Relaxed structures from a DFT study of one Ar atom in amorphous Al3O3N

They can include metastable forms, forms that only their symmetry keeps from distorting, and reference structures, such as a clean host or a free molecule. Many lattices were held, and may come from another functional. Learned potentials proposed many of the starting structures, and made any amorphous part.

A cell of the film with one added Ar (48 Al, 1 Ar, 16 N and 48 O atoms), relaxed in r2SCAN+rVV10:
113
Lattice="10.7766 0.1565 -0.1228 0.1554 10.5228 -0.1041 -0.1265 -0.1055 10.3936" pbc="T T T"
O 0.764 7.287 -0.046
O 10.607 2.128 0.257
O 1.853 0.225 0.48
N 9.754 4.857 0.597
N 5.952 1.461 0.67
Al 3.407 4.54 0.686
Al 10.285 6.643 0.777
N 2.135 3.18 0.913
O 8.918 7.709 0.922
Al 7.723 0.816 0.961
Al 7.179 8.236 1.001
Al 0.381 3.555 1.056
O 4.793 9.198 1.112
O 10.292 10.137 1.298
Al 5.686 3.227 1.397
N 3.155 6.267 1.46
Al 4.647 7.386 1.68
O 1.963 8.713 1.768
Al 5.151 0.29 1.935
Al 10.394 1.276 1.853
O 8.687 1.963 1.933
N 7.591 9.836 1.954
Al 8.849 3.857 2.115
O 7.057 3.997 2.096
N 6.431 6.967 2.131
Al 9.293 9.002 2.071
Al 2.427 10.358 2.15
O 3.591 1.05 2.242
O 4.305 3.705 2.348
O 0.251 6.516 2.511
Al 1.921 7.125 2.526
Al 2.908 2.667 2.591
O 10.56 3.413 2.638
O 1.026 0.912 3.011
Al 6.928 5.456 3.08
O 8.707 5.23 3.355
O 4.512 8.092 3.391
O 5.846 0.831 3.618
O 9.185 8.058 3.574
Al 7.37 10.263 3.715
Al 9.914 6.425 3.85
Al 6.11 7.634 3.874
O 2.97 10.113 4.109
Ar 0.521 9.149 4.235
N 2.152 2.874 4.29
O 2.268 7.263 4.259
Al 0.403 3.539 4.42
O 8.738 0.081 4.672
Al 1.888 1 4.724
N 6.204 5.975 4.729
Al 3.468 8.539 4.705
O 0.452 5.289 4.759
N 6.949 8.881 4.875
Al 8.827 8.78 5.209
Al 5.635 1.378 5.298
Al 1.889 6.066 5.479
O 3.417 5.186 5.57
O 4.951 2.937 5.746
N 10.141 3.006 5.726
O 9.117 6.841 5.694
Al 9.006 1.444 5.798
Al 3.208 3.399 5.784
O 0.551 0.704 5.907
O 7.258 1.966 5.857
Al 7.505 6.113 5.999
Al 4.86 6.056 6.138
O 4.882 0.086 6.214
N 4.218 7.88 6.324
O 2.742 1.652 6.407
Al 5.94 9 6.491
O 10.087 8.974 6.536
O 7.714 4.484 6.613
Al 0.994 2.248 6.861
Al 6.331 3.284 6.919
O 1.78 3.86 6.97
Al 9.368 4.03 6.986
N 1.382 6.805 7.107
O 6.661 7.223 7.119
Al 10.234 7.151 7.236
O 2.303 9.775 7.181
Al 0.534 10.15 7.228
O 9.423 0.757 7.429
O 7.419 9.764 7.38
Al 3.564 0.432 7.503
O 5.32 4.87 7.52
Al 2.727 8.081 7.557
N 10.16 5.366 7.987
Al 1.266 5.152 8.063
O 6.056 1.96 8.241
Al 9.101 9.626 8.152
O 0.708 1.728 8.536
O 9.063 7.833 8.452
O 4.9 10.002 8.469
O 8.889 3.16 8.566
Al 7.389 7.433 8.727
Al 6.486 0.024 8.877
O 3.341 1.581 9.02
Al 9.691 1.625 9.037
O 0.07 9.673 8.956
Al 8.918 4.792 9.315
Al 5.549 5.308 9.258
O 7.355 5.695 9.313
N 2.824 8.303 9.38
Al 4.903 2.208 9.53
O 2.335 5.127 9.46
O 8.219 0.496 9.65
Al 4.689 8.65 9.698
N 6.644 8.748 9.732
Al 1.826 1.64 10.006
O 4.857 6.782 9.958
N 4.901 3.904 10.234
Al 2.414 6.735 10.173
Al 1.212 9.04 10.277

A cell of the film with one added Ar (48 Al, 1 Ar, 16 N and 48 O atoms), relaxed in r2SCAN+rVV10:
113
Lattice="10.7766 0.1565 -0.1228 0.1554 10.5228 -0.1041 -0.1265 -0.1055 10.3936" pbc="T T T"
O 0.74 7.328 -0.063
Al 1.258 9.192 -0.057
O 10.714 2.167 0.197
O 1.863 0.242 0.538
N 9.831 4.863 0.482
Al 3.388 4.601 0.61
N 5.907 1.504 0.731
Al 10.315 6.626 0.75
Al 7.68 0.846 0.91
N 2.198 3.202 0.952
O 8.972 7.697 1.02
Al 7.261 8.315 1.012
Al 0.449 3.599 1.061
O 4.783 9.256 1.127
O 10.397 10.128 1.083
Al 5.727 3.33 1.313
N 3.205 6.332 1.441
Al 10.375 1.277 1.741
O 8.709 2.041 1.715
O 7.124 4.289 1.677
Al 4.6 7.534 1.775
O 1.903 8.707 1.81
Al 8.883 3.987 1.932
N 7.764 9.881 1.945
Al 5.059 0.358 1.973
Al 9.471 9.062 2.047
N 6.387 7.12 2.11
Al 2.319 10.354 2.226
O 3.507 1.047 2.361
O 4.436 3.702 2.411
O 0.357 6.339 2.436
Al 2.993 2.728 2.623
O 10.532 3.47 2.6
Al 1.925 7.128 2.552
Al 6.964 5.582 2.906
O 0.836 0.834 3.067
O 8.74 5.427 3.159
O 4.451 8.12 3.486
O 9.75 8.252 3.603
O 5.828 0.715 3.658
Al 7.426 10.233 3.686
Al 10.035 6.461 3.798
Al 6.077 7.648 3.893
Ar 7.505 3.086 3.979
O 2.769 10.039 4.111
N 2.126 2.827 4.274
O 2.096 7.345 4.312
Al 0.392 3.513 4.384
O 8.796 0.089 4.628
N 6.224 5.954 4.638
Al 1.76 0.953 4.693
O 0.463 5.249 4.766
Al 3.361 8.55 4.789
N 7.076 8.824 4.825
Al 8.989 8.791 5.132
Al 5.631 1.241 5.364
O 3.411 5.135 5.487
Al 1.888 6.046 5.485
O 9.141 6.83 5.594
O 4.957 2.826 5.746
N 10.152 2.959 5.704
Al 9.056 1.363 5.83
Al 3.207 3.336 5.764
O 0.488 0.627 5.898
Al 7.533 6.083 5.915
O 7.238 1.745 6.068
Al 4.869 5.986 6.068
O 4.995 10.461 6.1
N 4.228 7.801 6.32
O 2.716 1.585 6.384
Al 6 8.9 6.449
O 7.709 4.428 6.531
O 10.167 8.92 6.49
Al 0.999 2.208 6.847
Al 6.33 3.196 6.945
Al 9.364 3.996 6.936
O 1.813 3.816 6.984
N 1.409 6.76 7.127
O 6.695 7.174 7.062
O 2.319 9.697 7.13
Al 10.243 7.125 7.192
Al 0.555 10.075 7.213
O 9.428 0.69 7.44
O 5.334 4.79 7.44
O 7.412 9.707 7.368
Al 3.535 0.377 7.511
Al 2.756 8.024 7.596
N 10.154 5.34 7.91
Al 1.261 5.117 8.051
Al 9.096 9.597 8.164
O 6.009 1.914 8.296
O 9.052 7.8 8.414
O 0.703 1.693 8.506
O 8.882 3.136 8.519
O 4.889 10.023 8.51
Al 7.357 7.411 8.707
Al 6.478 0.024 8.823
O 0.074 9.652 8.936
O 3.282 1.552 9.018
Al 9.699 1.613 9.006
Al 8.93 4.783 9.245
Al 5.549 5.279 9.161
O 7.362 5.66 9.254
N 2.808 8.355 9.412
O 2.265 5.152 9.499
O 8.201 0.506 9.617
Al 4.829 2.172 9.555
O 4.879 6.8 9.67
Al 4.697 8.646 9.691
N 6.676 8.763 9.741
Al 1.779 1.637 10.028
N 4.839 3.911 10.165
Al 2.376 6.791 10.173

A cell of the film with one added Ar (48 Al, 1 Ar, 16 N and 48 O atoms), relaxed in r2SCAN+rVV10:
113
Lattice="10.7766 0.1565 -0.1228 0.1554 10.5228 -0.1041 -0.1265 -0.1055 10.3936" pbc="T T T"
O 0.723 7.306 -0.036
Al 1.217 9.176 -0.023
O 10.606 2.122 0.231
N 9.775 4.848 0.548
O 1.844 0.224 0.553
Al 3.364 4.559 0.701
N 5.872 1.424 0.758
Al 10.313 6.59 0.802
N 2.128 3.16 0.93
Al 7.677 0.761 0.99
O 8.961 7.65 1.043
Al 0.373 3.55 1.055
Al 7.243 8.22 1.063
O 10.387 10.065 1.111
O 4.782 9.189 1.179
Al 5.64 3.228 1.494
N 3.145 6.283 1.497
Al 4.641 7.384 1.72
Al 10.372 1.206 1.779
O 1.879 8.689 1.826
Al 5.036 0.291 1.993
O 8.698 1.897 1.953
N 7.735 9.792 1.993
Al 9.447 9.008 2.075
Al 8.846 3.861 2.167
N 6.423 6.97 2.175
Al 2.328 10.319 2.242
O 7.026 3.926 2.307
O 3.497 1.025 2.363
O 4.262 3.714 2.419
O 0.327 6.342 2.496
Al 2.878 2.673 2.617
O 10.55 3.445 2.631
Al 1.907 7.119 2.586
O 0.867 0.819 3.076
Al 6.938 5.468 3.143
O 8.734 5.327 3.328
O 4.453 8.051 3.462
O 5.843 0.758 3.629
O 9.727 8.237 3.641
Al 7.425 10.254 3.714
Al 10.015 6.454 3.86
Al 6.079 7.633 3.914
O 2.804 10.037 4.128
N 2.116 2.826 4.297
O 2.081 7.368 4.336
Al 0.407 3.532 4.4
O 8.792 0.095 4.664
Al 1.784 0.952 4.716
O 0.468 5.264 4.815
N 6.201 5.976 4.771
Al 3.385 8.529 4.766
N 7.061 8.835 4.846
Al 8.985 8.82 5.162
Al 5.642 1.353 5.304
O 3.401 5.176 5.539
Al 1.883 6.084 5.515
O 9.134 6.87 5.649
O 4.944 2.919 5.727
N 10.169 2.987 5.676
Al 9.037 1.444 5.792
Al 3.193 3.372 5.772
O 0.512 0.65 5.909
O 7.263 1.958 5.855
Al 7.527 6.148 6.014
Al 4.849 6.034 6.143
O 4.896 0.039 6.203
N 4.228 7.855 6.337
O 2.739 1.62 6.399
Al 5.992 8.966 6.467
O 10.188 8.963 6.507
O 7.737 4.494 6.613
Al 1.007 2.221 6.856
Al 6.324 3.287 6.893
Al 9.437 4.084 6.884
O 1.799 3.834 7.011
N 1.431 6.808 7.149
O 6.677 7.244 7.134
Al 10.275 7.195 7.22
O 2.338 9.752 7.182
Al 0.576 10.128 7.238
O 9.404 0.732 7.415
O 7.41 9.756 7.391
Al 3.579 0.416 7.509
O 5.32 4.86 7.532
Al 2.76 8.076 7.614
N 10.186 5.434 7.908
Al 1.287 5.16 8.072
O 5.986 1.96 8.232
Al 9.095 9.649 8.153
O 9.186 3.178 8.412
O 9.074 7.865 8.434
O 0.769 1.616 8.51
O 4.899 9.989 8.503
Al 7.403 7.457 8.742
Al 6.629 10.504 8.79
O 3.329 1.554 9.039
Al 9.774 1.587 8.986
O 0.054 9.707 8.96
Al 9.01 4.83 9.228
Al 5.545 5.317 9.278
O 7.388 5.718 9.282
N 2.813 8.327 9.438
O 2.297 5.146 9.512
Al 4.86 2.202 9.568
O 8.192 0.489 9.654
Al 4.683 8.65 9.751
N 6.662 8.746 9.796
Al 1.829 1.604 10.028
O 4.873 6.788 9.979
Ar 7.484 3.134 10.159
Al 2.367 6.77 10.22
N 4.862 3.915 10.291

A cell of the film (48 Al, 16 N and 48 O atoms), relaxed in r2SCAN+rVV10:
112
Lattice="10.7766 0.1565 -0.1228 0.1554 10.5228 -0.1041 -0.1265 -0.1055 10.3936" pbc="T T T"
O 0.728 7.294 -0.047
Al 1.232 9.181 -0.045
O 10.624 2.139 0.23
O 1.849 0.237 0.53
N 9.734 4.827 0.564
N 5.911 1.473 0.71
Al 3.393 4.565 0.683
Al 10.297 6.589 0.777
N 2.137 3.186 0.93
Al 7.684 0.821 0.954
O 8.959 7.669 1.023
Al 7.242 8.261 1.037
Al 0.38 3.561 1.068
O 10.388 10.089 1.102
O 4.792 9.222 1.151
Al 5.687 3.256 1.407
N 3.159 6.294 1.48
Al 4.637 7.42 1.703
Al 10.371 1.23 1.772
O 1.884 8.699 1.81
O 8.694 1.96 1.886
Al 5.059 0.33 1.959
N 7.74 9.837 1.961
Al 8.855 3.889 2.099
O 7.064 4.014 2.122
N 6.422 7.014 2.148
Al 9.447 9.026 2.057
Al 2.333 10.335 2.222
O 3.509 1.04 2.34
O 4.312 3.709 2.372
O 0.324 6.335 2.468
Al 2.907 2.694 2.609
O 10.544 3.448 2.64
Al 1.904 7.122 2.566
O 0.865 0.825 3.066
Al 6.942 5.496 3.077
O 8.726 5.331 3.311
O 4.445 8.068 3.444
O 5.848 0.778 3.609
O 9.716 8.235 3.622
Al 7.425 10.264 3.693
Al 10.012 6.45 3.839
Al 6.071 7.646 3.892
O 2.801 10.048 4.116
N 2.114 2.834 4.286
O 2.069 7.368 4.323
Al 0.39 3.533 4.416
O 8.795 0.097 4.645
Al 1.777 0.959 4.707
N 6.195 5.979 4.725
O 0.459 5.267 4.801
Al 3.374 8.535 4.75
N 7.056 8.845 4.827
Al 8.978 8.815 5.147
Al 5.641 1.357 5.29
O 3.393 5.179 5.516
Al 1.871 6.082 5.508
O 9.132 6.863 5.642
O 4.938 2.912 5.737
N 10.151 2.996 5.726
Al 9.037 1.433 5.79
O 7.263 1.952 5.842
Al 3.188 3.376 5.769
O 0.497 0.655 5.901
Al 7.519 6.141 5.973
Al 4.843 6.033 6.115
O 4.892 0.045 6.192
N 4.213 7.856 6.323
O 2.72 1.62 6.394
Al 5.992 8.971 6.454
O 10.162 8.958 6.504
O 7.71 4.496 6.58
Al 0.995 2.231 6.86
Al 6.331 3.28 6.902
O 1.799 3.842 6.993
Al 9.362 4.033 6.962
O 6.677 7.238 7.109
N 1.399 6.789 7.151
Al 10.246 7.149 7.224
O 2.322 9.754 7.172
Al 0.556 10.116 7.22
O 9.402 0.745 7.424
O 7.416 9.762 7.373
Al 3.566 0.42 7.5
O 5.309 4.865 7.503
Al 2.738 8.07 7.602
N 10.153 5.364 7.968
Al 1.267 5.137 8.08
Al 9.102 9.632 8.134
O 6.039 1.964 8.241
O 9.061 7.842 8.428
O 0.702 1.713 8.528
O 8.874 3.157 8.533
O 4.9 10.016 8.492
Al 7.384 7.446 8.729
Al 6.484 0.024 8.863
O 0.062 9.683 8.94
O 3.325 1.582 9.024
Al 9.681 1.627 9.015
Al 5.54 5.319 9.244
Al 8.904 4.785 9.287
O 7.35 5.702 9.296
N 2.809 8.334 9.423
Al 4.885 2.215 9.535
O 2.313 5.144 9.497
O 8.192 0.523 9.645
Al 4.687 8.663 9.722
N 6.664 8.761 9.764
O 4.867 6.8 9.932
Al 1.809 1.633 10.018
N 4.897 3.919 10.239
Al 2.376 6.769 10.201

A cell of the film (48 Al, 16 N and 48 O atoms), relaxed in r2SCAN+rVV10:
112
Lattice="10.8304 -0.0225 -0.1457 -0.0193 10.6242 0.0151 -0.1452 0.0149 10.4436" pbc="T T T"
Al 6.605 0.961 -0.028
Al 8.265 7.077 0.028
O 9.41 3.28 0.075
Al 2.158 9.001 0.1
Al 9.07 10.268 0.118
Al 1.401 1.153 0.449
Al 0.522 5.836 0.439
O 3.707 8.099 0.361
O 7.485 5.357 0.522
O 9.309 8.521 0.473
O 6.781 2.628 0.64
O 1.047 7.476 0.603
O 5.389 10.503 0.672
Al 5.899 6.083 0.78
N 6.607 7.81 0.82
O 8.124 0.565 1.299
Al 3.828 0.725 1.377
N 4.314 5.559 1.531
Al 10.779 8.472 1.591
O 1.435 9.539 1.664
O 4.594 2.286 1.761
Al 9.784 3.619 1.836
O 2.138 1.505 2.043
O 0.112 5.029 1.967
Al 3.978 3.875 2.24
Al 6.464 2.72 2.479
Al 6.808 8.017 2.645
O 9.986 9.727 2.684
O 3.929 10.115 2.732
Al 8.483 -0.002 2.883
O 10.698 2.559 2.938
O 10.7 7.265 2.913
N 8.254 3.549 2.994
O 2.407 4.096 3.034
Al 4.07 6.453 3.146
Al 2.447 9.143 3.052
Al 1.11 5.932 3.244
O 7.953 6.731 3.151
Al 1.612 2.548 3.373
O 5.429 3.909 3.369
N 2.489 7.312 3.383
N 7.042 9.61 3.505
O 5.445 7.449 3.586
O 6.257 1.412 3.755
Al 5.33 10.406 3.779
Al 7.913 5.088 4.012
Al 9.419 7.196 4.066
O 9.312 0.779 4.342
Al 9.343 2.59 4.321
O 1.551 9.929 4.372
Al 10.571 10.017 4.407
O 9.374 5.642 4.889
N 4.075 5.737 4.915
O 1.106 5.728 5.049
Al 5.131 4.281 5.083
N 9.306 8.697 5.096
O 2.124 2.129 5.167
O 6.659 5.303 5.249
Al 2.579 6.716 5.218
Al 7.614 9.393 5.249
O 10.516 3.322 5.431
Al 5.615 6.798 5.371
N 4.363 10.446 5.412
Al 6.548 1.723 5.507
O 7.92 2.833 5.635
Al 3.684 1.493 5.904
O 6.352 8.345 5.933
Al 2.395 9.807 6.017
Al 10.686 5.091 6.101
N 5.065 2.731 6.182
N 7.067 0.172 6.403
Al 0.956 2.637 6.533
N 2.71 8.037 6.503
O 0.567 9.867 6.541
Al 10.081 8.613 6.699
Al 5.519 9.738 6.767
O 5.236 6.514 7.14
N 10.668 6.963 7.232
O 2.899 0.61 7.283
Al 8.132 3.463 7.273
O 1.214 4.161 7.436
O 9.352 4.685 7.418
O 0.3 1.59 7.774
Al 4.035 7.611 7.811
O 9.41 9.768 7.85
Al 8.142 0.357 7.857
Al 1.472 7.628 7.894
Al 5.145 3.007 8.129
O 8.664 2.04 8.214
Al 9.363 6.209 8.26
N 6.746 4.031 8.423
Al 6.257 5.843 8.368
Al 0.257 10.522 8.372
N 4.775 9.232 8.452
O 7.724 6.854 8.644
O 3.647 3.567 8.727
O 2.76 6.802 8.723
Al 3.845 0.283 8.81
O 5.314 1.394 8.895
O 1.247 9.089 8.893
Al 2.002 3.894 9.031
Al 10.199 2.209 9.25
O 7.52 10.549 9.455
O 5.043 6.158 9.614
N 10.482 0.496 9.989
O 1.012 2.748 9.988
O 9.659 6.06 9.97
Al 7.568 3.806 10.164
N 2.74 0.234 10.271
O 1.872 5.153 10.287
Al 3.311 6.296 10.365
Al 5.16 8.88 10.375

A cell of the film with one added Ar (48 Al, 1 Ar, 16 N and 48 O atoms), relaxed in r2SCAN+rVV10:
113
Lattice="10.8304 -0.0225 -0.1457 -0.0193 10.6242 0.0151 -0.1452 0.0149 10.4436" pbc="T T T"
Al 6.581 0.918 0.041
Al 8.255 7.048 -0.002
O 9.361 3.25 0.09
Al 2.102 8.985 0.134
Al 9.049 10.292 0.231
Al 0.516 5.855 0.398
O 9.264 8.507 0.441
Al 1.413 1.143 0.521
O 7.477 5.336 0.54
O 3.718 8.085 0.458
O 5.337 10.37 0.533
O 1.042 7.484 0.64
O 6.625 2.626 0.722
Ar 3.92 3.15 0.679
Al 5.897 6.054 0.785
N 6.602 7.783 0.794
O 8.014 0.616 1.317
Al 3.841 0.441 1.448
N 4.276 5.833 1.568
Al 10.676 8.483 1.573
O 1.321 9.572 1.683
Al 9.793 3.646 1.828
O 0.051 5.099 1.924
O 2.255 1.447 2.122
Al 4.027 7.532 2.339
O 5.004 1.261 2.5
Al 6.409 2.588 2.575
Al 6.854 8.033 2.624
O 3.874 9.578 2.646
O 9.802 9.797 2.599
O 10.757 2.571 2.867
O 10.716 7.343 2.94
Al 8.269 0.226 2.996
N 8.305 3.616 2.992
O 2.234 4.279 3.082
Al 3.896 4.874 3.081
Al 2.195 9.132 3.139
Al 1.091 5.913 3.225
O 7.995 6.782 3.157
N 2.482 7.316 3.317
Al 1.669 2.607 3.361
O 5.281 3.74 3.376
O 5.412 7.443 3.471
N 6.97 9.612 3.501
Al 5.264 10.482 3.623
O 6.944 1.445 3.851
Al 7.982 5.128 3.981
Al 9.448 7.238 4.1
Al 9.365 2.65 4.323
Al 10.444 10.06 4.266
O 9.395 0.851 4.37
O 1.418 9.998 4.422
N 4.067 5.548 4.853
O 9.388 5.693 4.918
O 1.102 5.824 5.046
Al 5.245 4.178 5.144
O 6.669 5.294 5.145
Al 2.657 6.683 5.099
N 9.296 8.753 5.098
O 2.186 2.179 5.172
Al 5.545 6.738 5.212
Al 7.548 9.334 5.231
N 4.344 10.473 5.289
O 10.586 3.376 5.369
Al 6.745 1.682 5.573
O 8.029 2.873 5.732
Al 3.734 1.494 5.881
O 6.255 8.288 5.858
Al 2.393 9.818 6.026
Al 10.719 5.126 6.105
N 5.2 2.631 6.176
N 7.073 0.087 6.446
N 2.773 8.014 6.402
Al 0.968 2.652 6.516
Al 10.101 8.646 6.692
Al 5.461 9.72 6.671
O 0.671 9.78 6.694
O 5.228 6.41 7.061
N 10.676 6.985 7.219
O 2.989 0.568 7.274
Al 8.178 3.449 7.368
O 1.156 4.192 7.418
O 9.366 4.694 7.434
Al 4.06 7.565 7.7
O 0.348 1.587 7.785
Al 1.492 7.687 7.826
Al 8.136 0.297 7.912
O 9.435 9.765 7.874
Al 5.153 2.953 8.09
Al 9.363 6.232 8.233
O 8.677 1.987 8.255
Al 6.249 5.793 8.328
O 3.571 3.527 8.419
N 4.777 9.173 8.387
Al 0.276 10.507 8.418
N 6.736 3.985 8.464
O 7.695 6.828 8.621
O 2.789 6.883 8.703
Al 3.863 0.237 8.847
O 5.291 1.391 8.949
O 1.255 9.062 8.948
Al 1.972 3.869 8.962
Al 10.199 2.184 9.291
O 7.513 10.518 9.509
O 5.04 6.093 9.6
O 9.651 6.081 9.943
N 10.48 0.491 10.049
O 1.021 2.739 10.016
Al 7.501 3.756 10.238
O 1.849 5.172 10.182
Al 5.232 8.801 10.226
N 2.721 0.184 10.309
Al 3.311 6.25 10.296

A cell of the film with one added Ar (48 Al, 1 Ar, 16 N and 48 O atoms), relaxed in r2SCAN+rVV10:
113
Lattice="10.8304 -0.0225 -0.1457 -0.0193 10.6242 0.0151 -0.1452 0.0149 10.4436" pbc="T T T"
Al 6.607 0.92 0.008
Al 8.231 7.097 -0.034
O 9.57 3.296 0.124
Al 2.158 8.98 0.118
Al 8.975 10.299 0.131
O 3.692 8.041 0.335
O 6.735 2.809 0.392
O 9.21 8.538 0.395
Al 0.514 5.944 0.487
Al 1.382 0.938 0.618
O 7.581 5.412 0.57
O 0.981 7.581 0.703
N 6.563 7.78 0.698
O 5.415 10.432 0.717
Al 5.935 6.025 0.805
O 8.004 0.707 1.202
Al 3.945 0.692 1.436
N 4.305 5.542 1.518
Al 10.62 8.632 1.516
Al 3.908 3.691 1.59
O 1.311 9.7 1.631
O 4.899 2.215 1.853
Al 10.021 3.644 1.887
O 2.334 1.557 2.039
O 0.263 5.134 2.047
Al 6.709 2.837 2.394
Al 6.742 8.088 2.501
O 9.743 9.92 2.502
O 3.772 10.057 2.722
Al 8.177 0.311 2.913
N 8.505 3.599 2.913
O 10.465 7.476 2.884
Al 3.993 6.542 3.025
Al 2.272 9.184 3.042
O 0.139 2.663 3.147
O 7.693 6.743 3.148
O 3.117 3.735 3.234
O 5.142 7.856 3.245
O 6.033 4.256 3.26
Al 0.844 6.247 3.338
N 2.368 7.347 3.37
O 6.941 1.514 3.524
Al 1.855 2.479 3.477
N 6.95 9.619 3.464
Al 5.058 9.587 3.838
Al 7.684 4.986 3.956
Al 9.15 7.241 4.013
Al 10.383 10.059 4.179
O 9.368 0.871 4.334
Al 9.461 2.672 4.348
Al 4.607 4.024 4.363
O 1.347 9.9 4.361
O 9.407 5.639 4.637
N 4.202 5.81 4.765
O 1.138 5.708 5.043
N 9.233 8.753 5.039
Al 6.615 1.78 5.246
O 2.072 2.006 5.229
Al 2.626 6.695 5.175
Al 7.532 9.43 5.194
N 4.974 2.535 5.349
N 4.166 10.177 5.385
O 10.623 3.371 5.55
O 6.965 5.473 5.518
Al 5.696 6.616 5.55
O 7.988 2.869 5.621
Al 3.713 1.351 5.744
O 6.216 8.354 5.774
Al 10.526 5.172 5.946
Al 2.308 9.748 6
N 6.973 0.21 6.339
N 2.647 7.97 6.484
Al 10.063 8.646 6.619
Al 1.016 2.564 6.677
Al 5.445 9.741 6.722
O 0.621 9.795 6.687
N 10.627 6.958 7.135
O 5.218 6.626 7.244
O 2.98 0.692 7.284
Al 8.098 3.474 7.265
Ar 4.08 4.153 7.387
O 9.355 4.7 7.366
Al 8.094 0.386 7.802
O 1.514 3.835 7.784
Al 3.958 7.693 7.784
O 9.345 9.76 7.791
O 0.284 1.505 7.878
Al 1.427 7.586 7.872
O 8.665 2.051 8.242
Al 9.372 6.214 8.218
Al 6.306 5.841 8.334
N 4.742 9.268 8.439
Al 0.203 10.427 8.429
N 6.831 4.07 8.531
O 7.742 6.87 8.606
O 2.765 6.771 8.709
Al 3.815 0.313 8.816
O 1.222 8.999 8.952
O 5.234 1.463 9.061
Al 10.24 2.12 9.298
Al 5.342 3.183 9.391
Al 2.026 3.712 9.441
O 7.463 10.545 9.4
O 5.078 5.876 9.632
O 9.683 6.068 9.937
N 10.444 0.399 10.037
O 3.706 3.474 10.143
Al 7.832 3.936 10.162
N 2.775 0.175 10.318
O 0.994 2.594 10.264
Al 3.352 6.256 10.333
Al 5.118 8.878 10.334
O 1.828 5.206 10.364

A cell of the film with one added Ar (48 Al, 1 Ar, 16 N and 48 O atoms), relaxed in r2SCAN+rVV10:
113
Lattice="10.8304 -0.0225 -0.1457 -0.0193 10.6242 0.0151 -0.1452 0.0149 10.4436" pbc="T T T"
Al 8.206 7.195 -0.021
O 1.276 2.54 0.054
O 9.615 3.417 0.053
Al 2.126 8.897 0.065
Al 8.871 10.56 0.325
O 7.538 5.407 0.428
Al 0.494 5.913 0.395
O 3.665 7.994 0.359
O 6.958 2.701 0.528
O 9.124 8.73 0.51
O 5.364 10.437 0.528
O 0.933 7.563 0.649
Al 1.341 0.874 0.73
Al 5.926 6.038 0.709
N 6.533 7.806 0.752
O 4.723 2.137 1.215
Al 3.849 0.616 1.292
N 4.331 5.431 1.442
Al 10.638 8.642 1.526
O 1.368 9.642 1.597
O 8.145 0.88 1.683
Al 10.124 3.583 1.836
O 0.3 5.106 1.973
Al 4.479 3.652 2.054
O 2.32 1.32 2.19
Al 7.134 2.475 2.353
Al 6.676 8.057 2.568
O 10.034 9.862 2.734
O 4.018 10.036 2.656
O 10.374 7.395 2.78
Al 3.976 6.494 2.942
N 8.606 3.496 2.95
O 6.001 3.883 3.032
O 7.722 6.679 3.021
Al 2.449 9.248 2.978
Al 8.53 0.018 3.124
O 0.253 2.698 3.215
Al 0.858 6.313 3.166
N 2.38 7.401 3.235
O 3.507 3.314 3.525
O 5.281 7.557 3.477
N 7.044 9.586 3.52
Al 1.974 2.373 3.561
O 6.327 1.416 3.727
Al 7.685 4.945 3.785
Al 5.35 10.424 3.759
Al 9.119 7.225 3.965
O 1.615 10.019 4.312
Al 9.562 2.658 4.363
O 9.474 0.851 4.469
Al 10.639 10.024 4.484
N 3.994 5.738 4.646
Al 4.925 4.139 4.691
O 9.17 5.641 4.692
O 0.939 5.898 4.902
Al 2.536 6.76 5.046
O 6.498 5.225 5.086
N 9.19 8.683 5.066
Al 5.511 6.723 5.243
Al 7.512 9.342 5.299
O 2.034 2.071 5.406
N 4.364 10.474 5.362
Al 6.55 1.752 5.494
O 7.952 2.837 5.578
O 10.584 3.455 5.606
Al 3.674 1.471 5.941
Al 10.4 5.29 5.902
O 6.217 8.308 5.896
Al 2.365 9.802 5.979
N 5.02 2.762 6.116
N 7.044 0.175 6.449
N 2.698 8.007 6.405
O 0.511 9.727 6.37
Ar 2.604 4.712 6.747
Al 10 8.627 6.658
Al 5.46 9.751 6.743
Al 0.83 2.535 6.785
O 5.149 6.411 7.036
N 10.624 6.953 7.129
Al 8.129 3.482 7.21
O 2.885 0.491 7.255
O 9.176 4.855 7.261
Al 4.013 7.575 7.718
Al 1.439 7.62 7.778
Al 8.136 0.453 7.929
O 0.339 1.272 7.866
O 9.319 9.726 7.892
Al 5.084 3.082 8.059
O 8.803 2.132 8.165
Al 9.314 6.28 8.22
O 0.712 3.607 8.256
Al 6.257 5.842 8.263
N 6.743 4.028 8.374
N 4.729 9.18 8.403
O 7.673 6.927 8.585
O 2.72 6.834 8.676
Al 0.072 10.393 8.68
Al 3.741 0.192 8.779
O 5.125 1.418 8.757
O 3.648 3.588 8.913
O 1.135 8.991 8.875
Al 10.442 2.317 9.23
Al 2.02 3.652 9.469
O 5.054 6.159 9.532
O 7.464 0.287 9.566
O 9.641 6.219 9.929
N 10.372 0.526 10.145
Al 7.745 3.87 10.08
N 2.669 0.098 10.252
Al 6.051 1.24 10.296
O 1.842 5.193 10.312
Al 3.346 6.205 10.257
Al 5.1 8.817 10.291
